Relaxed point defects in ZnPr2O4 (P42/ncm)

Each is one defect in a periodic cell, named by the atoms that it adds and removes. Nearby atoms may have rearranged, and its site needn't be the most stable one. Unless it was free, the lattice is the bulk crystal's, which may come from another functional.

One O vacancy (O63Pr32Zn16, charge +2), loosely relaxed in r2SCAN:
111
Lattice="11.1365 0 0 0 11.1365 0 0 0 12.4338" pbc="T T T"
Zn 5.558 0.003 0.005
Zn 8.363 2.781 0.008
O 6.937 4.161 -0.001
Zn 0.005 5.557 0.004
Zn 5.561 5.562 0.006
O 4.159 6.938 0.001
O 9.761 6.982 0.002
Zn 2.779 8.365 0.008
Zn 8.359 8.358 0.006
O 6.984 9.76 0.003
Zn 2.81 2.808 0.097
Zn 11.11 11.112 0.114
O 9.698 4.223 0.323
O 4.223 9.698 0.323
O 4.164 4.163 0.376
O 9.756 9.756 0.381
Pr 8.23 0.059 1.727
Pr 5.685 2.725 1.725
Pr 2.725 5.686 1.724
Pr 8.251 5.671 1.703
Pr 0.058 8.229 1.725
Pr 5.671 8.251 1.704
Pr 11.127 2.796 1.785
Pr 2.799 11.128 1.787
O 0.342 0.341 2.209
O 5.802 0.318 2.236
O 2.447 2.449 2.207
O 8.116 2.47 2.234
O 0.317 5.8 2.236
O 2.468 8.116 2.233
O 5.849 5.847 2.251
O 8.072 8.071 2.253
O 5.304 3.089 3.945
O 3.087 5.302 3.944
O 8.634 5.286 3.945
O 5.286 8.634 3.944
O 10.834 8.618 3.945
O 8.618 10.833 3.945
O 10.812 3.11 3.993
O 3.108 10.811 3.993
Pr 2.872 2.868 4.505
Pr 8.424 2.88 4.524
Pr 5.498 5.5 4.519
Pr 11.039 5.498 4.527
Pr 2.881 8.423 4.524
Pr 8.422 8.421 4.519
Pr 5.494 11.041 4.524
Pr 11.051 11.052 4.506
O 1.392 1.392 5.84
O 6.96 1.392 5.914
O 1.392 6.961 5.914
O 6.96 6.96 5.895
Zn 2.784 0 6.219
O 4.178 1.393 6.19
O 9.742 1.392 6.189
Zn 0 2.784 6.219
Zn 5.562 2.786 6.216
O 1.393 4.178 6.189
O 6.958 4.175 6.227
Zn 2.786 5.563 6.216
Zn 8.349 5.572 6.23
O 4.175 6.958 6.226
O 9.745 6.964 6.227
Zn 5.571 8.349 6.23
Zn 11.134 8.358 6.216
O 1.391 9.743 6.189
O 6.963 9.746 6.226
Zn 8.358 11.135 6.215
O 4.168 4.169 6.53
O 9.752 9.752 6.529
O 9.739 4.182 6.551
O 4.183 9.74 6.551
Pr 0.077 0.081 7.919
Pr 5.666 0.081 7.909
Pr 2.706 2.704 7.921
Pr 8.255 2.702 7.906
Pr 0.079 5.668 7.906
Pr 5.649 5.652 7.923
Pr 2.705 8.252 7.904
Pr 8.273 8.272 7.926
O 2.49 0.291 8.432
O 0.292 2.493 8.432
O 8.076 0.292 8.491
O 5.846 2.493 8.491
O 2.49 5.844 8.49
O 8.051 5.87 8.484
O 0.292 8.078 8.491
O 5.872 8.052 8.484
O 3.033 3.037 10.205
O 8.628 3.088 10.168
O 5.248 5.247 10.175
O 10.835 5.291 10.17
O 3.085 8.63 10.166
O 8.674 8.676 10.177
O 5.293 10.834 10.171
O 10.887 10.885 10.202
Pr 10.963 2.955 10.635
Pr 2.958 10.965 10.634
Pr 5.473 2.865 10.712
Pr 2.868 5.478 10.711
Pr 8.419 5.505 10.732
Pr 5.502 8.417 10.731
Pr 11.052 8.448 10.713
Pr 8.45 11.055 10.71
O 6.961 1.392 12.123
O 1.391 6.962 12.122
O 6.959 6.96 12.1
O 3.958 1.296 12.37
O 9.96 1.486 12.371
O 1.299 3.96 12.37
O 1.486 9.963 12.369

One O vacancy (O63Pr32Zn16, charge +1, atomic moments summing to 0.5 μB), relaxed in r2SCAN:
111
Lattice="11.1365 0 0 0 11.1365 0 0 0 12.4338" pbc="T T T"
Zn 8.351 2.786 0.004
Zn 11.135 5.569 0.002
Zn 2.786 8.351 0.005
O 6.984 9.757 -0.001
Zn 5.569 11.135 0.002
Zn 0.06 0.06 0.068
Zn 2.725 2.725 0.063
O 4.138 4.139 0.325
O 9.71 4.21 0.327
O 4.209 9.711 0.328
O 9.783 9.783 0.327
Pr 8.266 0.074 1.711
Pr 5.653 2.711 1.711
Pr 2.712 5.655 1.711
Pr 8.256 5.667 1.701
Pr 0.072 8.263 1.712
Pr 5.665 8.254 1.701
Pr 2.759 0.029 1.753
Pr 0.026 2.758 1.754
O 0.31 0.309 2.243
O 5.828 0.306 2.247
O 2.477 2.478 2.246
O 8.093 2.48 2.244
O 0.306 5.825 2.246
O 5.852 5.85 2.249
O 2.478 8.093 2.244
O 8.068 8.069 2.251
O 5.297 3.09 3.946
O 3.089 5.296 3.945
O 8.631 5.287 3.946
O 5.289 8.633 3.946
O 10.833 8.625 3.945
O 8.624 10.832 3.945
O 10.819 3.102 3.972
O 3.101 10.818 3.971
Pr 2.874 2.873 4.512
Pr 8.422 2.879 4.516
Pr 5.495 5.497 4.512
Pr 11.04 5.499 4.517
Pr 2.88 8.421 4.515
Pr 8.425 8.424 4.513
Pr 5.497 11.042 4.518
Pr 11.047 11.049 4.51
O 1.391 1.392 5.856
O 6.96 1.392 5.9
O 1.392 6.96 5.9
O 6.96 6.96 5.892
Zn 8.355 0 6.216
O 4.179 1.391 6.194
O 9.741 1.393 6.194
Zn 5.565 2.784 6.216
Zn 11.134 2.787 6.215
O 1.391 4.18 6.194
O 6.957 4.177 6.227
Zn 2.784 5.565 6.216
Zn 8.347 5.574 6.244
O 4.176 6.957 6.228
O 9.744 6.964 6.227
Zn 5.573 8.348 6.244
Zn 0 8.356 6.216
O 1.393 9.742 6.194
O 6.964 9.745 6.227
Zn 2.787 11.134 6.215
O 4.17 4.17 6.537
O 9.739 4.182 6.55
O 9.751 9.751 6.536
O 4.182 9.739 6.55
Pr 0.087 0.088 7.914
Pr 5.658 0.084 7.916
Pr 2.697 2.696 7.915
Pr 8.263 2.699 7.915
Pr 5.645 5.646 7.926
Pr 0.083 5.66 7.916
Pr 2.7 8.262 7.915
Pr 8.277 8.276 7.928
O 2.497 0.287 8.449
O 0.287 2.499 8.449
O 8.073 0.294 8.488
O 5.848 2.49 8.488
O 2.488 5.847 8.488
O 8.053 5.868 8.487
O 0.294 8.074 8.488
O 5.869 8.054 8.487
O 3.021 3.023 10.189
O 8.651 3.082 10.168
O 5.246 5.246 10.172
O 10.84 5.269 10.17
O 3.081 8.652 10.167
O 8.674 8.676 10.174
O 5.27 10.839 10.17
O 10.899 10.898 10.187
Pr 5.451 2.855 10.727
Pr 11.011 2.908 10.677
Pr 2.856 5.453 10.727
Pr 8.427 5.494 10.731
Pr 5.493 8.426 10.731
Pr 11.066 8.47 10.727
Pr 2.909 11.012 10.677
Pr 8.471 11.067 10.727
O 6.961 1.392 12.111
O 1.392 6.961 12.11
O 6.96 6.96 12.099
O 4.072 1.336 12.403
O 9.849 1.448 12.401
O 1.336 4.072 12.403
O 6.936 4.164 12.429
Zn 5.554 5.554 12.431
O 4.164 6.936 12.43
O 9.757 6.985 12.432
Zn 8.367 8.367 12.43
O 1.448 9.849 12.401

One Pr vacancy (O64Pr31Zn16, charge -3), loosely relaxed in r2SCAN:
111
Lattice="11.1365 0 0 0 11.1365 0 0 0 12.4338" pbc="T T T"
O 4.177 1.384 0.021
O 9.736 1.395 0.007
O 1.383 4.178 0.018
Zn 11.119 5.567 0.014
Zn 8.345 8.345 0.011
O 1.393 9.736 0.009
Zn 5.567 11.118 0.02
Zn 5.578 5.578 0.122
O 4.168 4.168 0.364
O 9.727 4.173 0.36
O 4.172 9.728 0.361
O 9.743 9.744 0.366
Pr 2.682 0.084 1.679
Pr 8.264 0.105 1.707
Pr 0.083 2.687 1.68
Pr 5.633 2.683 1.735
Pr 2.68 5.63 1.735
Pr 0.106 8.263 1.707
Pr 8.215 5.636 1.779
Pr 5.637 8.215 1.78
O 5.887 5.888 2.115
O 0.296 0.301 2.217
O 5.898 0.268 2.232
O 2.451 2.453 2.196
O 0.268 5.896 2.231
O 8.02 2.523 2.296
O 2.524 8.016 2.295
O 8.057 8.055 2.304
O 5.053 2.534 3.947
O 2.535 5.055 3.948
O 8.81 5.182 3.939
O 10.929 8.741 3.936
O 5.179 8.809 3.939
O 8.743 10.927 3.937
O 10.949 2.941 3.953
O 2.937 10.949 3.952
Pr 5.413 0.067 4.513
Pr 2.746 2.748 4.47
Pr 8.539 2.844 4.541
Pr 0.069 5.416 4.512
Pr 2.84 8.54 4.54
Pr 8.491 8.49 4.543
Pr 11.13 11.126 4.493
O 6.977 1.452 5.885
Zn 5.537 2.929 5.926
Zn 2.929 5.537 5.927
Zn 8.33 5.568 5.937
O 1.452 6.978 5.887
Zn 5.568 8.329 5.936
O 1.395 1.395 5.995
O 7.112 7.112 6.041
Zn 8.349 0.017 6.148
O 9.815 6.925 6.095
O 6.925 9.815 6.095
O 9.771 1.378 6.25
Zn 0.017 8.35 6.154
O 1.378 9.772 6.25
Zn 2.791 0.021 6.422
O 4.199 1.411 6.387
Zn 0.021 2.792 6.421
O 7.056 4.117 6.357
O 1.412 4.2 6.387
O 4.118 7.055 6.359
O 9.761 4.179 6.506
O 9.733 9.733 6.478
O 4.179 9.761 6.504
O 4.163 4.162 6.66
Pr 5.721 5.72 7.699
Pr 0.026 0.025 7.945
Pr 5.696 0.046 7.911
Pr 2.745 2.745 7.931
Pr 8.236 2.687 7.923
Pr 0.049 5.695 7.911
Pr 2.687 8.239 7.922
Pr 8.274 8.278 7.919
O 2.436 0.248 8.517
O 8.122 0.209 8.464
O 0.245 2.436 8.518
O 8.181 5.947 8.515
O 0.207 8.121 8.463
O 5.944 8.184 8.516
O 5.958 2.354 8.594
O 2.354 5.96 8.595
O 5.27 5.271 10.017
O 3.081 3.079 10.201
O 8.653 3.069 10.188
O 10.824 5.273 10.186
O 3.069 8.654 10.189
O 8.659 8.658 10.215
O 5.272 10.828 10.186
O 10.812 10.814 10.206
Pr 5.503 2.916 10.721
Pr 11.037 2.899 10.721
Pr 2.917 5.502 10.722
Pr 8.412 5.509 10.726
Pr 5.509 8.416 10.726
Pr 11.035 8.415 10.729
Pr 2.899 11.036 10.72
Pr 8.413 11.033 10.73
O 6.965 6.966 12.037
O 1.385 1.385 12.061
O 6.962 1.387 12.123
O 1.386 6.962 12.121
Zn 2.785 2.786 12.383
Zn 8.343 2.798 12.383
O 6.949 4.175 12.368
O 4.176 6.95 12.368
O 9.742 6.97 12.432
Zn 2.798 8.344 12.384
O 6.968 9.742 12.431
Zn 11.127 11.127 12.394

One Zn vacancy (O64Pr32Zn15, charge -2), loosely relaxed in r2SCAN:
111
Lattice="11.1365 0 0 0 11.1365 0 0 0 12.4338" pbc="T T T"
O 9.741 1.395 0
O 6.969 4.168 0.001
Zn 5.568 5.569 0
Zn 11.135 5.57 0.003
Zn 2.768 8.368 0
O 1.395 9.741 0
O 4.195 1.406 0.058
O 1.403 4.197 0.052
Zn 2.784 2.787 0.245
O 9.705 9.708 0.201
O 4.182 4.184 0.412
O 9.745 4.182 0.36
O 4.179 9.747 0.36
Pr 0.007 2.52 1.65
Pr 2.526 0.01 1.653
Pr 8.408 0 1.674
Pr 5.733 2.633 1.693
Pr 2.639 5.736 1.689
Pr 8.312 5.718 1.692
Pr 5.71 8.318 1.697
Pr 11.132 8.414 1.671
O 5.991 0.243 2.27
O 2.411 2.411 2.316
O 8.114 2.441 2.271
O 5.935 5.941 2.257
O 0.246 5.99 2.26
O 2.445 8.118 2.27
O 8.102 8.109 2.273
O 0.175 0.169 2.379
O 5.305 3.094 3.924
O 10.81 3.106 3.946
O 3.098 5.299 3.918
O 8.626 5.297 3.955
O 5.301 8.633 3.961
O 10.791 8.624 3.975
O 3.108 10.814 3.952
O 8.62 10.796 3.978
Pr 2.877 2.871 4.486
Pr 8.438 2.87 4.499
Pr 5.51 5.509 4.485
Pr 11.028 5.533 4.476
Pr 2.875 8.443 4.498
Pr 8.428 8.431 4.532
Pr 5.532 11.034 4.485
Pr 10.993 10.997 4.572
O 1.402 1.403 5.85
O 6.964 1.395 5.867
O 1.393 6.965 5.854
O 6.949 6.951 5.917
Zn 11.133 2.805 6.116
Zn 2.804 11.135 6.128
O 4.186 1.399 6.18
O 9.733 1.404 6.217
Zn 5.574 2.786 6.185
O 1.397 4.187 6.171
O 6.957 4.179 6.218
Zn 2.785 5.575 6.166
O 4.178 6.959 6.214
O 1.403 9.734 6.215
Zn 8.332 0.004 6.314
Zn 8.35 5.562 6.251
O 9.738 6.95 6.252
Zn 0.002 8.333 6.302
Zn 5.561 8.352 6.26
O 6.949 9.74 6.26
O 4.186 4.188 6.514
O 9.742 4.173 6.568
O 4.171 9.743 6.576
O 9.734 9.734 6.582
Pr 0.141 0.141 7.861
Pr 2.705 2.708 7.899
Pr 8.266 2.699 7.936
Pr 0.104 5.605 7.946
Pr 5.625 5.63 7.947
Pr 2.695 8.261 7.933
Pr 8.264 8.26 7.945
Pr 5.603 0.107 7.956
O 2.513 0.343 8.457
O 8.031 0.327 8.485
O 0.34 2.516 8.455
O 5.838 2.51 8.478
O 2.505 5.836 8.469
O 8.041 5.834 8.509
O 0.323 8.029 8.479
O 5.835 8.041 8.513
O 8.726 8.725 10.115
O 10.968 10.96 10.051
O 3.026 3.034 10.158
O 8.694 3.024 10.165
O 10.894 5.145 10.162
O 5.196 5.202 10.176
O 3.017 8.692 10.161
O 5.145 10.891 10.173
Pr 5.419 2.824 10.739
Pr 2.819 5.427 10.735
Pr 8.504 5.405 10.74
Pr 5.399 8.499 10.742
Pr 2.722 0.002 10.761
Pr 0.001 2.726 10.759
Pr 11.128 8.61 10.778
Pr 8.618 11.13 10.782
O 6.953 6.954 12.019
O 6.955 1.391 12.074
O 1.39 6.957 12.071
O 1.429 1.431 12.231
Zn 8.349 8.352 12.187
Zn 5.567 0.001 12.431
Zn 8.368 2.769 12.432
O 9.731 6.942 12.374
O 4.167 6.97 12.432
O 6.939 9.733 12.378

One interstitial O atom (O65Pr32Zn16, charge -2), relaxed in r2SCAN:
113
Lattice="11.1365 0 0 0 11.1365 0 0 0 12.4338" pbc="T T T"
Zn 2.779 2.812 0
O 6.958 4.191 0.026
O 1.389 9.729 0.027
Zn 5.57 11.108 0.001
Zn 0.023 0.017 0.075
O 4.174 1.391 0.074
Zn 8.324 2.766 0.076
Zn 5.569 5.597 0.203
Zn 2.781 8.323 0.202
O 9.711 4.19 0.263
O 9.773 9.73 0.263
O 4.196 4.159 0.44
O 4.152 9.762 0.441
Pr 2.549 5.484 1.722
Pr 8.33 5.754 1.662
Pr 0.018 8.165 1.661
Pr 5.798 8.436 1.722
Pr 2.656 0.212 1.761
Pr 5.691 2.572 1.76
Pr 11.038 2.814 1.777
Pr 8.447 11.107 1.778
O 5.982 6.063 2.202
O 2.367 7.856 2.201
O 0.173 0.403 2.254
O 8.174 2.38 2.254
O 2.126 3.047 2.282
O 0.135 5.773 2.256
O 8.212 8.146 2.256
O 6.223 10.871 2.282
O 4.174 1.391 3.105
O 5.836 3.44 3.926
O 2.511 10.479 3.926
O 10.642 3.2 4.01
O 3.185 5.384 3.956
O 8.556 5.43 3.955
O 5.162 8.533 3.957
O 10.928 8.49 3.954
O 8.842 10.72 4.011
Pr 2.991 2.906 4.449
Pr 5.595 5.662 4.434
Pr 2.752 8.257 4.434
Pr 5.356 11.013 4.449
Pr 8.267 3.015 4.489
Pr 10.948 5.548 4.548
Pr 8.536 8.372 4.549
Pr 0.079 10.904 4.489
O 1.405 1.413 5.772
O 6.94 1.369 5.77
O 1.375 6.928 5.946
O 6.971 6.991 5.947
Zn 11.103 2.786 6.011
Zn 8.378 11.134 6.012
O 4.173 1.391 6.134
Zn 2.799 5.541 6.135
Zn 5.548 8.378 6.134
Zn 5.593 2.786 6.216
O 1.374 4.176 6.187
O 6.972 9.743 6.186
Zn 2.753 11.133 6.214
O 9.741 1.391 6.349
O 4.173 6.959 6.298
O 9.742 6.96 6.272
O 6.972 4.189 6.436
O 1.375 9.731 6.437
O 4.182 4.151 6.464
Zn 8.342 5.597 6.483
Zn 0.006 8.323 6.483
O 4.165 9.768 6.464
O 9.731 4.183 6.592
O 9.753 9.737 6.592
Pr 5.609 0.049 7.92
Pr 0.104 0.17 7.902
Pr 8.243 2.613 7.902
Pr 2.738 2.734 7.92
Pr 0.147 5.543 7.944
Pr 5.593 5.669 7.902
Pr 2.755 8.251 7.902
Pr 8.2 8.377 7.943
O 2.547 0.382 8.444
O 5.8 2.401 8.444
O 7.959 0.231 8.511
O 0.388 2.551 8.512
O 2.568 5.763 8.499
O 7.973 5.994 8.515
O 0.374 7.926 8.515
O 5.779 8.158 8.5
O 8.542 3 10.145
O 5.334 5.177 10.133
O 10.709 5.193 10.129
O 3.013 8.743 10.133
O 8.775 8.727 10.129
O 10.939 10.921 10.145
O 3.165 3.019 10.2
O 5.182 10.901 10.199
Pr 5.517 2.827 10.724
Pr 11.034 2.811 10.742
Pr 8.326 5.419 10.701
Pr 2.952 5.461 10.744
Pr 0.022 8.501 10.701
Pr 5.395 8.458 10.744
Pr 2.831 11.093 10.724
Pr 8.45 11.108 10.741
O 1.383 6.95 12.054
O 6.965 6.97 12.054
O 1.414 1.4 12.18
O 6.934 1.383 12.179
O 1.376 4.19 12.207
Zn 11.105 5.56 12.162
Zn 8.379 8.36 12.163
O 6.971 9.729 12.206
O 9.741 1.392 12.343
O 4.174 6.959 12.295
O 9.742 6.96 12.372

One interstitial Pr atom (O64Pr33Zn16, charge +3), loosely relaxed in r2SCAN:
113
Lattice="11.1365 0 0 0 11.1365 0 0 0 12.4338" pbc="T T T"
O 6.97 4.192 0.03
O 9.724 6.953 0.035
O 9.665 4.255 0.106
Zn 5.53 5.47 0.051
O 4.133 6.804 0.062
Zn 8.439 8.388 0.083
O 4.449 9.466 0.119
O 7.108 9.787 0.053
O 4.189 3.984 0.341
O 9.925 9.736 0.347
O 3.916 1.127 0.414
O 1.647 10.005 0.412
Pr 1.72 1.054 1.554
Pr 8.455 0.164 1.722
Pr 5.704 2.666 1.686
Pr 2.63 5.455 1.722
Pr 8.299 5.609 1.694
Pr 5.896 7.992 1.664
Pr 0.126 8.227 1.681
Pr 10.683 3.232 1.964
Pr 3.762 10.184 2.177
O 5.899 0.273 2.292
O 8.223 2.628 2.267
O 0.169 5.7 2.253
O 5.929 5.74 2.285
O 2.528 8.03 2.286
O 8.155 7.978 2.28
O 10.747 0.81 2.393
O 1.976 3.166 2.387
O 2.493 0.287 3.653
O 5.009 8.922 3.675
O 5.219 3.019 3.929
O 8.7 5.233 3.949
O 10.898 8.687 3.925
O 3.073 5.476 4.002
O 8.437 10.839 4
O 10.752 3.181 4.229
Pr 5.459 5.383 4.527
Pr 8.53 8.455 4.518
Pr 5.841 0.014 4.609
Pr 2.779 2.906 4.574
Pr 8.424 2.917 4.604
Pr 11.014 5.506 4.596
Pr 2.776 8.092 4.608
Pr 11.014 11.135 4.577
O 6.925 6.996 5.709
Zn 2.815 11.107 5.927
O 1.406 1.378 6.048
O 7.033 1.445 6.005
O 1.343 6.892 6.001
O 4.212 1.318 6.146
O 1.466 9.709 6.133
O 6.926 4.198 6.227
O 4.189 6.931 6.21
O 9.724 6.995 6.23
Zn 5.573 8.349 6.214
O 6.991 9.734 6.216
O 9.769 1.382 6.282
Zn 5.548 2.762 6.283
O 1.405 4.152 6.294
Zn 8.302 5.62 6.291
Zn 0.023 8.373 6.283
O 4.189 9.732 6.315
Zn 8.389 -0.001 6.419
Zn 11.117 2.806 6.396
Zn 2.786 5.535 6.416
O 4.144 4.117 6.539
O 9.807 9.779 6.535
O 9.7 4.22 6.702
Pr 0.228 0.017 7.94
Pr 2.763 2.558 7.937
Pr 8.223 2.684 7.903
Pr 0.1 5.7 7.899
Pr 5.6 5.695 7.896
Pr 8.226 8.321 7.89
Pr 5.553 0.007 7.956
Pr 2.777 8.373 7.957
O 5.805 2.431 8.412
O 7.923 5.997 8.404
O 0.355 8.12 8.411
O 5.744 8.174 8.388
O 7.963 0.207 8.482
O 0.354 2.423 8.539
O 2.578 5.964 8.478
O 2.662 0.114 8.55
O 3.342 3.171 10.089
O 8.376 3.207 10.123
O 10.72 5.557 10.125
O 10.752 10.573 10.092
O 5.412 5.412 10.187
O 8.511 8.499 10.182
O 5.383 10.827 10.25
O 3.099 8.526 10.251
Pr 5.675 2.979 10.617
Pr 10.941 8.238 10.619
Pr 10.96 2.971 10.7
Pr 2.934 5.597 10.699
Pr 8.313 5.613 10.678
Pr 5.596 8.327 10.715
Pr 8.331 10.972 10.7
Pr 3.014 10.896 10.831
O 1.381 1.405 11.637
Zn 2.852 2.792 11.957
Zn 11.126 11.068 11.957
O 6.873 1.447 12.134
O 9.717 1.376 12.115
O 1.41 4.208 12.115
O 1.336 7.051 12.136
Zn 8.332 2.785 12.232
O 6.963 6.952 12.201
Zn 0.001 5.592 12.274
Zn 2.794 8.292 12.424
Zn 5.626 11.127 12.402

One interstitial Pr atom (O64Pr33Zn16, charge +2, atomic moments summing to 0.7 μB), loosely relaxed in r2SCAN:
113
Lattice="11.1365 0 0 0 11.1365 0 0 0 12.4338" pbc="T T T"
O 6.977 4.198 0.029
O 9.72 6.945 0.033
O 9.675 4.246 0.094
Zn 5.542 5.482 0.098
O 4.115 6.784 0.084
Zn 8.435 8.379 0.125
O 4.486 9.434 0.079
O 7.135 9.806 0.084
O 4.204 3.978 0.315
O 9.941 9.717 0.322
O 3.924 1.122 0.367
O 1.661 9.996 0.368
Pr 1.695 1.085 1.582
Pr 8.456 0.162 1.729
Pr 5.692 2.661 1.685
Pr 2.629 5.461 1.729
Pr 8.323 5.592 1.717
Pr 5.873 8.032 1.69
Pr 0.131 8.228 1.684
Pr 10.73 3.193 1.919
Pr 3.705 10.219 2.087
O 5.868 0.282 2.277
O 8.185 2.621 2.26
O 0.173 5.735 2.256
O 5.942 5.753 2.289
O 8.152 7.969 2.292
O 2.51 8.051 2.276
O 10.709 0.727 2.434
O 2.062 3.207 2.429
O 2.497 0.278 3.748
O 4.998 8.922 3.708
O 5.231 3.028 3.935
O 10.893 8.681 3.933
O 8.665 5.261 4.007
O 3.103 5.531 4.006
O 8.385 10.809 4.003
O 10.75 3.18 4.215
Pr 5.472 5.39 4.527
Pr 8.531 8.444 4.524
Pr 2.786 2.905 4.588
Pr 8.429 2.911 4.586
Pr 11.013 5.5 4.583
Pr 2.794 8.108 4.587
Pr 5.82 11.124 4.585
Pr 11.018 11.128 4.589
O 6.922 6.998 5.741
Zn 2.811 11.11 5.853
O 7.027 1.443 5.987
O 1.342 6.895 5.99
O 1.399 1.383 6.085
O 4.209 1.322 6.165
O 6.928 4.196 6.241
O 4.185 6.939 6.226
O 9.725 6.993 6.248
Zn 5.562 8.359 6.211
O 1.462 9.71 6.164
O 6.982 9.735 6.23
O 9.761 1.382 6.27
Zn 5.549 2.761 6.261
O 1.403 4.16 6.28
Zn 8.311 5.61 6.276
Zn 0.023 8.371 6.277
O 4.179 9.743 6.339
Zn 8.378 0 6.417
Zn 11.115 2.806 6.391
Zn 2.784 5.544 6.416
O 4.142 4.122 6.533
O 9.801 9.78 6.534
O 9.707 4.214 6.708
Pr 0.237 0.016 7.943
Pr 5.547 0.012 7.948
Pr 2.768 2.548 7.939
Pr 8.213 2.686 7.899
Pr 0.1 5.706 7.899
Pr 5.605 5.694 7.888
Pr 8.223 8.314 7.887
Pr 2.776 8.375 7.951
O 5.799 2.437 8.417
O 7.929 5.989 8.417
O 0.35 8.122 8.421
O 5.756 8.162 8.378
O 7.965 0.226 8.477
O 0.347 2.433 8.539
O 2.562 5.957 8.478
O 2.657 0.126 8.579
O 3.341 3.188 10.083
O 8.375 3.204 10.125
O 10.717 5.548 10.125
O 10.73 10.578 10.085
O 5.419 5.43 10.187
O 3.122 8.505 10.239
O 8.488 8.501 10.186
O 5.416 10.806 10.238
Pr 5.671 2.995 10.622
Pr 10.92 8.248 10.625
Pr 10.965 2.956 10.705
Pr 2.944 5.59 10.697
Pr 8.313 5.609 10.695
Pr 5.624 8.304 10.698
Pr 8.33 10.974 10.697
Pr 3.03 10.891 10.834
O 1.393 1.39 11.595
Zn 2.85 2.781 11.952
Zn 0.003 11.069 11.952
O 9.718 1.368 12.128
O 6.867 1.458 12.118
O 1.414 4.203 12.128
O 1.326 7.056 12.115
Zn 8.332 2.781 12.241
Zn 0.003 5.591 12.247
O 6.96 6.96 12.221
Zn 2.801 8.283 12.37
Zn 5.637 11.121 12.371

One interstitial Zn atom (O64Pr32Zn17, charge +2), loosely relaxed in r2SCAN:
113
Lattice="11.1365 0 0 0 11.1365 0 0 0 12.4338" pbc="T T T"
O 4.247 1.435 0.022
O 1.436 4.247 0.021
O 6.961 4.16 0.03
O 4.16 6.958 0.029
O 9.752 9.751 0.151
O 9.769 4.184 0.343
Zn 5.581 5.581 0.344
O 4.185 9.767 0.343
O 4.177 4.176 0.675
Pr 6.037 2.42 1.599
Pr 2.422 6.039 1.599
Pr 2.628 0.016 1.699
Pr 0.014 2.624 1.701
Pr 8.417 5.746 1.724
Pr 5.743 8.414 1.723
Pr 11.082 8.447 1.73
Pr 8.452 11.084 1.732
O 0.168 0.164 2.23
O 6.059 0.12 2.273
O 8.299 2.338 2.274
O 6.031 6.03 2.335
O 0.124 6.057 2.274
O 2.336 8.3 2.275
O 8.248 8.25 2.26
O 2.357 2.358 2.365
Zn 3.742 3.741 2.469
O 5.1 3.013 3.699
O 3.014 5.099 3.699
O 8.731 5.192 3.946
O 5.195 8.732 3.946
O 10.958 2.991 3.994
O 10.875 8.731 4.029
O 8.729 10.872 4.029
O 2.989 10.955 3.994
Pr 8.542 2.792 4.534
Pr 11.086 5.445 4.503
Pr 5.467 5.467 4.501
Pr 2.795 8.54 4.536
Pr 5.445 11.088 4.503
Pr 11.065 11.07 4.544
Pr 8.499 8.498 4.552
Pr 2.651 2.651 4.722
O 6.926 1.401 5.834
O 1.402 6.926 5.833
O 6.957 6.957 5.817
O 1.324 1.324 6.093
O 6.917 4.169 6.095
Zn 8.342 5.551 6.078
O 4.17 6.917 6.094
Zn 5.551 8.342 6.078
O 9.749 6.935 6.222
O 6.935 9.749 6.223
Zn 8.331 0.006 6.277
O 4.15 1.387 6.258
O 9.718 1.405 6.296
Zn 5.557 2.767 6.29
O 1.387 4.15 6.257
Zn 2.768 5.557 6.289
Zn 0.006 8.33 6.277
O 1.405 9.718 6.295
Zn 11.111 2.786 6.423
Zn 2.786 11.111 6.424
O 4.132 4.132 6.462
O 9.717 4.175 6.557
O 4.176 9.717 6.558
O 9.728 9.728 6.602
Pr 0.059 0.06 7.916
Pr 5.648 0.055 7.925
Pr 8.23 2.746 7.925
Pr 0.055 5.648 7.923
Pr 5.64 5.642 7.891
Pr 2.747 8.228 7.924
Pr 8.209 8.207 7.876
Pr 2.735 2.736 8.023
O 7.99 5.803 8.448
O 5.804 7.991 8.449
O 2.55 0.337 8.527
O 8.011 0.349 8.466
O 5.816 2.544 8.457
O 0.337 2.552 8.527
O 2.542 5.815 8.456
O 0.349 8.012 8.467
O 8.571 8.572 10.121
O 10.83 10.828 10.136
O 8.6 3.126 10.17
O 5.292 5.291 10.17
O 10.801 5.306 10.168
O 3.124 8.6 10.17
O 5.306 10.8 10.168
O 3.148 3.148 10.257
Pr 5.551 2.93 10.707
Pr 11.06 2.915 10.738
Pr 8.351 5.526 10.71
Pr 2.931 5.551 10.706
Pr 5.525 8.349 10.711
Pr 11.036 8.415 10.696
Pr 8.415 11.037 10.696
Pr 2.916 11.06 10.738
O 7.012 1.378 12.043
O 1.378 7.011 12.043
O 1.429 1.429 12.105
Zn 0.017 0.016 12.219
O 6.943 6.942 12.168
O 9.78 1.4 12.337
Zn 2.817 2.816 12.341
Zn 8.42 2.806 12.282
Zn 11.105 5.581 12.284
Zn 8.347 8.347 12.301
Zn 2.807 8.419 12.283
O 1.4 9.779 12.338
Zn 5.581 11.105 12.284
O 9.734 6.976 12.368
O 6.977 9.735 12.368
